Relaxed structures: Ge/Si0.78125Ge0.21875 on Si0.3125Ge0.6875(001)

Each layer is strained to the substrate's lattice, and an alloy is one quasirandom cell.

A superlattice of the two layers (Ge57Si39), relaxed in r2SCAN:
96
Lattice="7.8941 0 0 0 7.8941 0 0 0 33.2828" pbc="T T T"
Ge 3.952 0.003 0.685
Ge 7.889 0.005 0.698
Ge 3.952 3.944 0.686
Ge 7.889 3.942 0.691
Ge 1.976 0 2.12
Ge 5.918 0.006 2.129
Ge 1.975 3.946 2.117
Ge 5.918 3.941 2.125
Ge 1.975 1.974 3.55
Ge 1.975 5.919 3.548
Ge 5.92 5.919 3.55
Ge 5.919 1.974 3.559
Ge 0.002 1.973 4.981
Ge 3.945 1.973 4.983
Ge 0 5.921 4.979
Ge 3.947 5.92 4.98
Ge 0.001 3.947 6.409
Ge 3.947 3.947 6.411
Ge 0.001 7.893 6.41
Ge 3.947 7.893 6.41
Ge 5.921 0 7.839
Ge 1.974 3.947 7.839
Ge 5.921 3.947 7.838
Ge 1.974 7.893 7.84
Ge 1.974 1.974 9.268
Ge 5.921 1.974 9.268
Ge 1.974 5.92 9.268
Ge 5.92 5.92 9.268
Ge 0 1.975 10.696
Ge 3.947 1.974 10.698
Ge 0.001 5.919 10.695
Ge 3.947 5.92 10.697
Ge 3.947 0 12.127
Ge 0.001 3.948 12.127
Ge 3.947 3.947 12.128
Ge 0.001 7.893 12.121
Ge 1.97 0.001 13.554
Ge 1.973 3.947 13.559
Ge 5.921 3.948 13.556
Ge 5.925 7.893 13.55
Ge 1.971 1.971 14.987
Ge 5.924 1.971 14.977
Ge 1.969 5.924 14.986
Ge 5.926 5.924 14.984
Ge 3.954 1.952 16.402
Ge 7.888 1.976 16.421
Ge 0 5.918 16.428
Ge 3.948 5.946 16.407
Si 3.954 0.004 17.802
Si 7.888 0.004 17.793
Ge 3.953 3.947 17.811
Si 7.89 3.943 17.807
Si 1.968 0.024 19.1
Si 1.948 3.925 19.142
Si 5.927 7.893 19.133
Si 5.948 3.948 19.166
Si 1.967 1.96 20.465
Si 5.928 1.965 20.476
Ge 1.965 5.936 20.476
Si 5.929 5.929 20.487
Si 3.944 1.944 21.786
Si 0.004 1.966 21.811
Si 7.874 5.929 21.844
Si 3.967 5.95 21.823
Si 0.022 3.941 23.141
Ge 3.923 3.936 23.146
Si 3.95 0.013 23.167
Si 7.892 0.008 23.161
Si 1.965 0.022 24.49
Si 5.93 0.026 24.496
Si 1.943 3.926 24.516
Ge 5.95 3.921 24.523
Si 1.939 1.966 25.847
Si 5.953 1.94 25.87
Ge 1.964 5.93 25.871
Ge 5.928 5.956 25.896
Ge 3.945 1.942 27.195
Si 0 1.962 27.224
Si 3.941 5.95 27.246
Si 0.005 5.93 27.274
Si 0.002 0.01 28.585
Si 7.891 3.935 28.572
Ge 3.95 3.962 28.592
Si 3.944 7.881 28.6
Si 1.968 0.025 29.913
Si 5.925 0.001 29.924
Si 1.945 3.921 29.923
Si 5.95 3.944 29.944
Si 1.97 1.971 31.268
Si 5.924 1.969 31.265
Ge 1.963 5.923 31.268
Si 5.929 5.924 31.266
Si 3.948 1.972 32.585
Si 7.892 1.968 32.595
Si 3.972 5.92 32.603
Si 7.868 5.925 32.622
